Relaxed structures: Fm-3m ThO2(110) on Pm-3m SrTiO3(110)

1 cell of ThO2(110) on 1 of SrTiO3(110), with [1-10] along [001]; the film is strained by −1.3% and −1.3% in the plane and +1.4% along its normal. The learned potential PET-MAD placed the film on the substrate, for up to three pairs of terminations. DFT then relaxed up to 6 Å on each side of the interface, with the rest of the substrate held and the rest of the film rigid, and the same atoms of each slab alone.

The interface (41 O, 7 Sr, 10 Th and 7 Ti atoms), relaxed in r2SCAN+rVV10:
65
Lattice="3.902 0 0 0 5.5182 0 0 0 51.84" pbc="T T F"
O 1.954 4.438 6.514
O 0.002 2.602 7.42
Ti 1.952 3.034 7.543
Sr 0.001 0.075 7.596
O 1.952 1.203 8.833
O 1.95 3.964 9.093
Ti 1.953 0.065 10.32
O 0 5.502 10.328
Sr 0.001 2.793 10.366
O 1.951 1.38 11.713
O 1.951 4.139 11.713
Sr 0 0 13.092
O 0 2.759 13.092
Ti 1.951 2.759 13.092
O 1.951 1.38 14.472
O 1.951 4.139 14.472
O 0 0 15.851
Ti 1.951 0 15.851
Sr 0 2.759 15.851
O 1.951 1.38 17.231
O 1.951 4.139 17.231
Sr 0 0 18.61
O 0 2.759 18.61
Ti 1.951 2.759 18.61
O 1.957 4.189 19.893
O 1.955 1.434 20.109
Sr 3.892 2.787 21.221
O 0.015 5.498 21.341
Ti 1.902 0.026 21.437
O 1.95 3.795 22.428
O 1.962 0.948 23.09
Ti 1.935 2.804 23.886
O 0.008 2.544 24.021
Sr 0.001 0.021 24.687
O 1.957 4.109 25.161
O 0.004 5.129 27.276
O 0.006 2.42 27.458
Th 1.958 3.743 27.529
Th 0.006 1.002 29.327
O 1.957 2.364 29.433
O 1.956 5.125 29.378
O 0.006 2.367 31.398
Th 1.956 3.752 31.42
O 0.005 5.14 31.387
Th 0.005 0.998 33.392
O 1.957 2.387 33.394
O 1.955 5.126 33.391
O 0.004 2.367 35.394
Th 1.956 3.757 35.395
O 0.006 5.146 35.397
Th 0.005 0.998 37.398
O 1.957 2.387 37.4
O 1.955 5.126 37.397
O 0.004 2.367 39.4
Th 1.956 3.757 39.401
O 0.006 5.146 39.403
Th 0.007 0.996 41.381
O 1.955 2.381 41.397
O 1.955 5.125 41.397
O 0.005 2.345 43.393
O 0.007 5.159 43.394
Th 1.958 3.752 43.508
Th 0.01 0.991 45.218
O 1.955 2.302 45.315
O 1.956 5.195 45.319

The strained slab of Fm-3m ThO2(110) alone (20 O and 10 Th atoms), relaxed in r2SCAN+rVV10:
30
Lattice="3.902 0 0 0 5.5182 0 0 0 32" pbc="T T F"
O 0.002 2.459 7.061
O 0.002 5.086 7.061
Th 1.953 3.773 7.159
Th 0.002 1.014 8.921
O 1.953 2.414 9
O 1.953 5.132 8.999
O 0.002 2.388 10.999
Th 1.953 3.774 11.028
O 0.002 5.16 10.998
Th 0.002 1.015 12.996
O 1.954 2.405 12.997
O 1.952 5.144 12.994
O 0.001 2.385 14.997
Th 1.953 3.774 14.999
O 0.003 5.164 15
Th 0.002 1.015 17.002
O 1.954 2.405 17.003
O 1.952 5.144 17
O 0.001 2.385 19.003
Th 1.953 3.774 19.005
O 0.003 5.164 19.006
Th 0.003 1.014 20.985
O 1.952 2.399 21.001
O 1.952 5.143 21
O 0.002 2.363 22.997
O 0.004 5.177 22.997
Th 1.954 3.77 23.112
Th 0.007 1.009 24.822
O 1.952 2.32 24.919
O 1.953 5.212 24.922
